Relaxed structures from a DFT study of the etch step *CuBr + *Br → CuBr2(g) (the Cu is an adatom, and takes Br from the terrace) on Cu(111) with 4.6 Br per nm² on its terrace

They can include metastable forms and reference structures, such as a clean host or a free molecule. Learned potentials proposed many of the starting structures, and made any amorphous part.

A slab (Br5Cu65), relaxed in r2SCAN+rVV10 with the first 32 atoms held:
70
Lattice="10.07 0 0 -5.035 8.7209 0 0 0 22.5" pbc="T T F"
Cu 0 1.454 6
Cu 2.518 1.454 6
Cu 5.035 1.454 6
Cu 7.553 1.454 6
Cu -1.259 3.634 6
Cu 1.259 3.634 6
Cu 3.776 3.634 6
Cu 6.294 3.634 6
Cu -2.517 5.814 6
Cu 0 5.814 6
Cu 2.517 5.814 6
Cu 5.035 5.814 6
Cu -3.776 7.994 6
Cu -1.259 7.994 6
Cu 1.259 7.994 6
Cu 3.776 7.994 6
Cu 1.259 0.727 8.056
Cu 3.776 0.727 8.056
Cu 6.294 0.727 8.056
Cu 8.811 0.727 8.056
Cu 0 2.907 8.056
Cu 2.517 2.907 8.056
Cu 5.035 2.907 8.056
Cu 7.552 2.907 8.056
Cu -1.259 5.087 8.056
Cu 1.259 5.087 8.056
Cu 3.776 5.087 8.056
Cu 6.294 5.087 8.056
Cu -2.518 7.267 8.056
Cu 0 7.267 8.056
Cu 2.518 7.267 8.056
Cu 5.035 7.267 8.056
Cu 7.543 0.016 10.133
Cu 1.239 2.165 10.079
Cu 3.787 2.195 10.131
Cu 6.301 2.176 10.128
Cu 8.788 2.179 10.135
Cu 5.028 4.342 10.133
Cu -2.522 4.376 10.122
Cu -0.031 4.356 10.083
Cu 2.532 4.351 10.056
Cu -3.769 6.539 10.115
Cu -1.262 6.539 10.129
Cu 1.246 6.565 10.083
Cu 3.781 6.563 10.082
Cu -5.022 8.712 10.107
Cu -2.517 8.712 10.105
Cu -0.016 8.715 10.118
Cu 1.249 3.608 12.028
Cu 2.532 5.836 12.028
Cu 0.031 1.477 12.136
Cu 2.508 1.472 12.082
Cu 4.996 1.479 12.142
Cu 6.26 3.65 12.148
Cu 0.034 5.792 12.142
Cu 5.014 5.812 12.092
Cu 3.775 7.961 12.141
Cu 7.549 1.454 12.247
Cu -1.205 3.662 12.183
Cu -2.52 5.8 12.194
Cu 1.257 7.934 12.179
Cu -3.792 8.003 12.172
Cu -1.248 8.004 12.173
Cu 3.738 3.654 12.256
Cu 1.478 4.961 13.926
Br 5.708 0.44 14.196
Br 9.39 0.416 14.185
Br 7.526 3.68 14.208
Br -2.519 7.328 14.187
Br 3.425 3.978 14.726

A slab (Br5Cu65), relaxed in r2SCAN+rVV10 with the first 32 atoms held:
70
Lattice="10.07 0 0 -5.035 8.7209 0 0 0 22.5" pbc="T T F"
Cu 0 1.454 6
Cu 2.518 1.454 6
Cu 5.035 1.454 6
Cu 7.553 1.454 6
Cu -1.259 3.634 6
Cu 1.259 3.634 6
Cu 3.776 3.634 6
Cu 6.294 3.634 6
Cu -2.517 5.814 6
Cu 0 5.814 6
Cu 2.517 5.814 6
Cu 5.035 5.814 6
Cu -3.776 7.994 6
Cu -1.259 7.994 6
Cu 1.259 7.994 6
Cu 3.776 7.994 6
Cu 1.259 0.727 8.056
Cu 3.776 0.727 8.056
Cu 6.294 0.727 8.056
Cu 8.811 0.727 8.056
Cu 0 2.907 8.056
Cu 2.517 2.907 8.056
Cu 5.035 2.907 8.056
Cu 7.552 2.907 8.056
Cu -1.259 5.087 8.056
Cu 1.259 5.087 8.056
Cu 3.776 5.087 8.056
Cu 6.294 5.087 8.056
Cu -2.518 7.267 8.056
Cu 0 7.267 8.056
Cu 2.518 7.267 8.056
Cu 5.035 7.267 8.056
Cu 1.257 6.549 10.046
Cu 5.03 0.005 10.118
Cu 7.553 0.008 10.122
Cu 3.779 2.164 10.102
Cu 6.294 2.177 10.122
Cu 8.802 2.165 10.106
Cu 0.01 4.346 10.086
Cu 2.501 4.345 10.086
Cu 5.046 4.362 10.101
Cu 7.54 4.363 10.106
Cu -3.778 6.565 10.121
Cu -1.286 6.555 10.097
Cu 3.799 6.556 10.092
Cu -5.026 8.718 10.137
Cu -2.532 8.719 10.136
Cu 1.255 2.19 10.158
Cu -0.024 5.819 12.029
Cu 2.539 5.816 12.023
Cu -1.245 3.645 12.084
Cu 3.755 3.646 12.073
Cu -2.491 5.8 12.145
Cu 4.997 5.801 12.138
Cu 5.025 1.446 12.169
Cu 7.551 1.444 12.187
Cu -0.004 1.488 12.155
Cu 2.515 1.495 12.153
Cu 6.289 3.643 12.174
Cu 1.256 7.942 12.153
Cu -3.779 7.998 12.234
Cu -1.225 7.964 12.187
Cu 3.735 7.96 12.189
Cu 1.255 3.677 12.269
Cu 1.264 6.241 13.937
Br 3.069 0.361 14.209
Br 9.422 0.402 14.216
Br 6.251 2.202 14.186
Br 6.273 5.868 14.19
Br 1.129 4.069 14.746

A slab (Br5Cu65), relaxed in r2SCAN+rVV10 with the first 32 atoms held:
70
Lattice="10.07 0 0 -5.035 8.7209 0 0 0 22.5" pbc="T T F"
Cu 0 1.454 6
Cu 2.518 1.454 6
Cu 5.035 1.454 6
Cu 7.553 1.454 6
Cu -1.259 3.634 6
Cu 1.259 3.634 6
Cu 3.776 3.634 6
Cu 6.294 3.634 6
Cu -2.517 5.814 6
Cu 0 5.814 6
Cu 2.517 5.814 6
Cu 5.035 5.814 6
Cu -3.776 7.994 6
Cu -1.259 7.994 6
Cu 1.259 7.994 6
Cu 3.776 7.994 6
Cu 1.259 0.727 8.056
Cu 3.776 0.727 8.056
Cu 6.294 0.727 8.056
Cu 8.811 0.727 8.056
Cu 0 2.907 8.056
Cu 2.517 2.907 8.056
Cu 5.035 2.907 8.056
Cu 7.552 2.907 8.056
Cu -1.259 5.087 8.056
Cu 1.259 5.087 8.056
Cu 3.776 5.087 8.056
Cu 6.294 5.087 8.056
Cu -2.518 7.267 8.056
Cu 0 7.267 8.056
Cu 2.518 7.267 8.056
Cu 5.035 7.267 8.056
Cu 7.543 0.017 10.133
Cu 1.24 2.166 10.08
Cu 3.788 2.196 10.131
Cu 6.301 2.176 10.128
Cu 8.791 2.179 10.133
Cu 5.028 4.344 10.132
Cu -2.522 4.377 10.12
Cu -0.029 4.358 10.082
Cu 2.532 4.351 10.055
Cu -3.77 6.541 10.11
Cu -1.262 6.542 10.13
Cu 1.247 6.567 10.083
Cu 3.78 6.563 10.081
Cu -5.023 8.713 10.105
Cu -2.514 8.714 10.109
Cu -0.017 8.716 10.12
Cu 1.248 3.61 12.03
Cu 2.533 5.837 12.027
Cu 0.03 1.474 12.139
Cu 2.508 1.472 12.087
Cu 5 1.476 12.145
Cu 6.259 3.65 12.144
Cu 0.034 5.793 12.143
Cu 5.014 5.811 12.086
Cu 3.773 7.958 12.138
Cu 7.551 1.454 12.243
Cu -1.207 3.662 12.181
Cu -2.521 5.799 12.185
Cu 1.26 7.934 12.18
Cu -3.793 8.003 12.169
Cu -1.248 8.003 12.181
Cu 3.739 3.656 12.257
Cu 1.478 4.966 13.925
Br 5.662 0.405 14.204
Br 9.379 0.397 14.182
Br 7.518 3.631 14.204
Br -2.543 7.292 14.182
Br 3.374 3.905 14.735

A slab (Br3Cu64), relaxed in r2SCAN+rVV10 with the first 32 atoms held:
67
Lattice="10.07 0 0 -5.035 8.7209 0 0 0 22.5" pbc="T T F"
Cu 0 1.454 6
Cu 2.518 1.454 6
Cu 5.035 1.454 6
Cu 7.553 1.454 6
Cu -1.259 3.634 6
Cu 1.259 3.634 6
Cu 3.776 3.634 6
Cu 6.294 3.634 6
Cu -2.517 5.814 6
Cu 0 5.814 6
Cu 2.517 5.814 6
Cu 5.035 5.814 6
Cu -3.776 7.994 6
Cu -1.259 7.994 6
Cu 1.259 7.994 6
Cu 3.776 7.994 6
Cu 1.259 0.727 8.056
Cu 3.776 0.727 8.056
Cu 6.294 0.727 8.056
Cu 8.811 0.727 8.056
Cu 0 2.907 8.056
Cu 2.517 2.907 8.056
Cu 5.035 2.907 8.056
Cu 7.552 2.907 8.056
Cu -1.259 5.087 8.056
Cu 1.259 5.087 8.056
Cu 3.776 5.087 8.056
Cu 6.294 5.087 8.056
Cu -2.518 7.267 8.056
Cu 0 7.267 8.056
Cu 2.518 7.267 8.056
Cu 5.035 7.267 8.056
Cu 7.56 0.015 10.12
Cu 10.064 0.001 10.103
Cu -1.258 2.179 10.119
Cu 1.242 2.177 10.098
Cu 3.772 2.187 10.082
Cu 6.301 2.187 10.092
Cu -2.52 4.365 10.118
Cu -0.023 4.369 10.132
Cu 2.514 4.364 10.075
Cu 5.045 4.353 10.108
Cu -3.773 6.548 10.117
Cu -1.26 6.54 10.112
Cu 1.24 6.533 10.099
Cu 3.768 6.557 10.091
Cu -2.524 8.712 10.118
Cu -0.011 8.717 10.096
Cu 2.537 1.49 12.107
Cu 5.011 1.464 12.093
Cu 1.28 3.642 12.116
Cu 3.754 3.643 12.121
Cu -2.539 5.818 12.148
Cu 2.514 5.803 12.112
Cu 5.005 5.801 12.101
Cu -3.766 7.992 12.148
Cu 1.26 7.991 12.098
Cu 7.52 1.421 12.154
Cu 0.032 1.473 12.155
Cu -1.227 3.631 12.165
Cu 6.237 3.657 12.167
Cu 0.034 5.808 12.185
Cu -1.244 8.043 12.164
Cu 3.746 7.963 12.171
Br 7.494 2.898 14.154
Br -1.272 6.596 14.171
Br -4.999 8.683 14.17

A slab (Br3Cu64), relaxed in r2SCAN+rVV10 with the first 32 atoms held:
67
Lattice="10.07 0 0 -5.035 8.7209 0 0 0 22.5" pbc="T T F"
Cu 0 1.454 6
Cu 2.518 1.454 6
Cu 5.035 1.454 6
Cu 7.553 1.454 6
Cu -1.259 3.634 6
Cu 1.259 3.634 6
Cu 3.776 3.634 6
Cu 6.294 3.634 6
Cu -2.517 5.814 6
Cu 0 5.814 6
Cu 2.517 5.814 6
Cu 5.035 5.814 6
Cu -3.776 7.994 6
Cu -1.259 7.994 6
Cu 1.259 7.994 6
Cu 3.776 7.994 6
Cu 1.259 0.727 8.056
Cu 3.776 0.727 8.056
Cu 6.294 0.727 8.056
Cu 8.811 0.727 8.056
Cu 0 2.907 8.056
Cu 2.517 2.907 8.056
Cu 5.035 2.907 8.056
Cu 7.552 2.907 8.056
Cu -1.259 5.087 8.056
Cu 1.259 5.087 8.056
Cu 3.776 5.087 8.056
Cu 6.294 5.087 8.056
Cu -2.518 7.267 8.056
Cu 0 7.267 8.056
Cu 2.518 7.267 8.056
Cu 5.035 7.267 8.056
Cu -1.258 2.182 10.096
Cu 1.25 2.182 10.096
Cu 3.771 2.181 10.078
Cu 6.291 2.182 10.079
Cu -2.506 4.371 10.137
Cu -0.004 4.35 10.104
Cu 2.498 4.372 10.137
Cu 5.031 4.364 10.078
Cu -3.778 6.548 10.095
Cu -1.272 6.549 10.103
Cu 1.265 6.549 10.104
Cu 3.77 6.548 10.096
Cu -2.525 8.719 10.095
Cu -0.003 8.705 10.137
Cu 2.517 8.719 10.096
Cu 10.066 0.002 10.157
Cu 2.541 1.472 12.086
Cu 5.03 1.479 12.122
Cu 7.518 1.473 12.086
Cu 3.792 3.624 12.12
Cu 6.269 3.624 12.121
Cu -0.006 5.817 12.068
Cu 5.031 5.783 12.086
Cu -0.005 1.441 12.161
Cu -1.297 3.64 12.173
Cu 1.288 3.641 12.173
Cu -2.535 5.785 12.172
Cu 2.525 5.785 12.173
Cu -3.793 8.003 12.159
Cu -1.243 8.023 12.172
Cu 1.233 8.024 12.173
Cu 3.785 8.005 12.161
Br -0.002 2.915 14.183
Br -2.516 7.266 14.182
Br 2.51 7.265 14.183

A slab (Br3Cu64), relaxed in r2SCAN+rVV10 with the first 32 atoms held:
67
Lattice="10.07 0 0 -5.035 8.7209 0 0 0 22.5" pbc="T T F"
Cu 0 1.454 6
Cu 2.518 1.454 6
Cu 5.035 1.454 6
Cu 7.553 1.454 6
Cu -1.259 3.634 6
Cu 1.259 3.634 6
Cu 3.776 3.634 6
Cu 6.294 3.634 6
Cu -2.517 5.814 6
Cu 0 5.814 6
Cu 2.517 5.814 6
Cu 5.035 5.814 6
Cu -3.776 7.994 6
Cu -1.259 7.994 6
Cu 1.259 7.994 6
Cu 3.776 7.994 6
Cu 1.259 0.727 8.056
Cu 3.776 0.727 8.056
Cu 6.294 0.727 8.056
Cu 8.811 0.727 8.056
Cu 0 2.907 8.056
Cu 2.517 2.907 8.056
Cu 5.035 2.907 8.056
Cu 7.552 2.907 8.056
Cu -1.259 5.087 8.056
Cu 1.259 5.087 8.056
Cu 3.776 5.087 8.056
Cu 6.294 5.087 8.056
Cu -2.518 7.267 8.056
Cu 0 7.267 8.056
Cu 2.518 7.267 8.056
Cu 5.035 7.267 8.056
Cu 2.506 0.006 10.096
Cu -1.249 2.171 10.111
Cu 1.256 2.17 10.102
Cu 3.754 2.169 10.104
Cu 6.287 2.205 10.104
Cu -0.004 4.362 10.087
Cu 2.515 4.382 10.111
Cu 5.037 4.367 10.097
Cu 7.536 4.368 10.101
Cu -1.28 6.535 10.109
Cu 3.783 6.539 10.128
Cu -3.782 6.554 10.127
Cu 1.264 6.551 10.1
Cu 0.016 8.714 10.104
Cu 2.513 8.714 10.095
Cu 5.022 8.719 10.128
Cu 5.03 1.455 12.111
Cu 7.539 1.471 12.099
Cu -1.249 3.635 12.106
Cu 1.245 3.649 12.105
Cu 3.76 3.618 12.098
Cu -0.012 5.803 12.104
Cu 5.015 5.808 12.147
Cu -3.764 7.985 12.148
Cu -1.244 7.995 12.098
Cu 3.772 8.015 12.148
Cu -0.038 1.493 12.179
Cu 2.549 1.474 12.18
Cu 6.289 3.592 12.18
Cu -2.475 5.825 12.176
Cu 2.499 5.769 12.176
Cu 1.217 8.018 12.178
Br 1.231 0.7 14.179
Br 6.279 5.118 14.177
Br 2.545 7.264 14.173

A slab (Br5Cu65), relaxed in r2SCAN+rVV10 with the first 32 atoms held:
70
Lattice="10.07 0 0 -5.035 8.7209 0 0 0 22.5" pbc="T T F"
Cu 0 1.454 6
Cu 2.518 1.454 6
Cu 5.035 1.454 6
Cu 7.553 1.454 6
Cu -1.259 3.634 6
Cu 1.259 3.634 6
Cu 3.776 3.634 6
Cu 6.294 3.634 6
Cu -2.517 5.814 6
Cu 0 5.814 6
Cu 2.517 5.814 6
Cu 5.035 5.814 6
Cu -3.776 7.994 6
Cu -1.259 7.994 6
Cu 1.259 7.994 6
Cu 3.776 7.994 6
Cu 1.259 0.727 8.056
Cu 3.776 0.727 8.056
Cu 6.294 0.727 8.056
Cu 8.811 0.727 8.056
Cu 0 2.907 8.056
Cu 2.517 2.907 8.056
Cu 5.035 2.907 8.056
Cu 7.552 2.907 8.056
Cu -1.259 5.087 8.056
Cu 1.259 5.087 8.056
Cu 3.776 5.087 8.056
Cu 6.294 5.087 8.056
Cu -2.518 7.267 8.056
Cu 0 7.267 8.056
Cu 2.518 7.267 8.056
Cu 5.035 7.267 8.056
Cu 7.549 0.013 10.114
Cu 1.246 2.207 10.073
Cu 3.785 2.178 10.067
Cu 6.279 2.175 10.126
Cu 8.795 2.187 10.089
Cu -0.002 4.342 10.138
Cu -2.52 4.366 10.118
Cu 2.497 4.377 10.121
Cu 5.052 4.366 10.119
Cu -1.263 6.549 10.121
Cu 1.267 6.546 10.092
Cu 3.781 6.534 10.113
Cu 6.292 6.535 10.097
Cu -2.52 8.698 10.083
Cu 0.007 8.719 10.132
Cu 5.028 8.707 10.114
Cu 2.476 1.441 12
Cu 7.552 1.441 12.14
Cu 0.006 1.463 12.077
Cu 3.776 3.636 12.084
Cu 0.005 5.812 12.093
Cu -3.78 8.024 12.145
Cu 3.802 8.024 12.146
Cu 4.976 1.477 12.191
Cu -1.23 3.646 12.165
Cu 6.26 3.634 12.175
Cu -2.482 5.82 12.151
Cu 2.52 5.796 12.165
Cu 5.033 5.795 12.153
Cu -1.258 7.998 12.181
Cu 1.231 8 12.15
Cu 1.279 3.62 12.251
Cu 3.092 2.349 14.112
Br 7.571 2.857 14.163
Br -3.722 6.581 14.159
Br 2.561 7.33 14.153
Br 4.389 0.476 14.498
Br 1.357 3.7 14.729

A slab (Br5Cu65), relaxed in r2SCAN+rVV10 with the first 32 atoms held:
70
Lattice="10.07 0 0 -5.035 8.7209 0 0 0 22.5" pbc="T T F"
Cu 0 1.454 6
Cu 2.518 1.454 6
Cu 5.035 1.454 6
Cu 7.553 1.454 6
Cu -1.259 3.634 6
Cu 1.259 3.634 6
Cu 3.776 3.634 6
Cu 6.294 3.634 6
Cu -2.517 5.814 6
Cu 0 5.814 6
Cu 2.517 5.814 6
Cu 5.035 5.814 6
Cu -3.776 7.994 6
Cu -1.259 7.994 6
Cu 1.259 7.994 6
Cu 3.776 7.994 6
Cu 1.259 0.727 8.056
Cu 3.776 0.727 8.056
Cu 6.294 0.727 8.056
Cu 8.811 0.727 8.056
Cu 0 2.907 8.056
Cu 2.517 2.907 8.056
Cu 5.035 2.907 8.056
Cu 7.552 2.907 8.056
Cu -1.259 5.087 8.056
Cu 1.259 5.087 8.056
Cu 3.776 5.087 8.056
Cu 6.294 5.087 8.056
Cu -2.518 7.267 8.056
Cu 0 7.267 8.056
Cu 2.518 7.267 8.056
Cu 5.035 7.267 8.056
Cu 2.503 0.016 10.106
Cu 5.054 0.006 10.121
Cu 10.063 0.007 10.098
Cu -1.254 2.182 10.113
Cu 1.256 2.187 10.146
Cu 3.775 2.178 10.099
Cu 6.278 2.191 10.118
Cu -0.003 4.35 10.079
Cu 2.509 4.347 10.115
Cu -2.513 4.356 10.113
Cu 5.027 4.357 10.114
Cu -1.292 6.543 10.075
Cu 3.797 6.547 10.121
Cu 6.283 6.547 10.106
Cu 1.262 6.56 10.07
Cu 2.519 8.701 10.127
Cu -0.039 5.846 12
Cu 7.542 1.445 12.095
Cu -2.493 5.839 12.145
Cu 2.515 5.819 12.082
Cu -3.754 7.992 12.135
Cu -1.261 7.987 12.088
Cu 2.509 1.446 12.153
Cu 5.051 1.433 12.163
Cu -0.018 1.468 12.158
Cu -1.255 3.629 12.166
Cu 6.314 3.595 12.155
Cu 1.243 3.69 12.202
Cu 3.752 3.651 12.157
Cu 5.004 5.806 12.161
Cu 1.255 7.967 12.25
Cu 3.766 7.986 12.173
Cu 1.063 5.782 14.11
Br 3.745 2.147 14.169
Br 6.35 5.06 14.151
Br -4.937 8.716 14.167
Br 0.082 3.726 14.496
Br 1.383 7.958 14.728

A slab (Br5Cu65), relaxed in r2SCAN+rVV10 with the first 32 atoms held:
70
Lattice="10.07 0 0 -5.035 8.7209 0 0 0 22.5" pbc="T T F"
Cu 0 1.454 6
Cu 2.518 1.454 6
Cu 5.035 1.454 6
Cu 7.553 1.454 6
Cu -1.259 3.634 6
Cu 1.259 3.634 6
Cu 3.776 3.634 6
Cu 6.294 3.634 6
Cu -2.517 5.814 6
Cu 0 5.814 6
Cu 2.517 5.814 6
Cu 5.035 5.814 6
Cu -3.776 7.994 6
Cu -1.259 7.994 6
Cu 1.259 7.994 6
Cu 3.776 7.994 6
Cu 1.259 0.727 8.056
Cu 3.776 0.727 8.056
Cu 6.294 0.727 8.056
Cu 8.811 0.727 8.056
Cu 0 2.907 8.056
Cu 2.517 2.907 8.056
Cu 5.035 2.907 8.056
Cu 7.552 2.907 8.056
Cu -1.259 5.087 8.056
Cu 1.259 5.087 8.056
Cu 3.776 5.087 8.056
Cu 6.294 5.087 8.056
Cu -2.518 7.267 8.056
Cu 0 7.267 8.056
Cu 2.518 7.267 8.056
Cu 5.035 7.267 8.056
Cu 2.508 0.004 10.098
Cu 5.024 0.006 10.106
Cu 7.559 0 10.112
Cu 1.277 2.19 10.128
Cu 3.781 2.16 10.121
Cu 6.293 2.189 10.113
Cu 8.795 2.189 10.119
Cu 0.004 4.342 10.121
Cu 2.503 4.348 10.07
Cu -2.517 4.362 10.098
Cu 5.043 4.375 10.114
Cu -1.279 6.545 10.106
Cu 3.783 6.549 10.078
Cu 6.286 6.541 10.144
Cu 1.24 6.569 10.074
Cu -5.033 8.716 10.112
Cu 2.471 5.832 11.999
Cu 0.001 1.467 12.095
Cu 3.77 3.634 12.082
Cu 0.005 5.82 12.088
Cu -1.247 7.976 12.135
Cu 1.249 7.961 12.144
Cu 2.52 1.467 12.175
Cu 5.026 1.484 12.16
Cu 7.595 1.456 12.153
Cu -1.233 3.63 12.164
Cu 6.265 3.647 12.156
Cu -2.516 5.824 12.15
Cu 4.979 5.8 12.2
Cu -3.798 8.003 12.157
Cu 3.782 7.994 12.166
Cu 1.281 3.652 12.25
Br 6.346 0.692 14.15
Cu 3.074 4.907 14.107
Br -2.508 4.404 14.168
Br -2.468 8.642 14.166
Br 4.366 6.785 14.493
Br 1.343 3.55 14.727
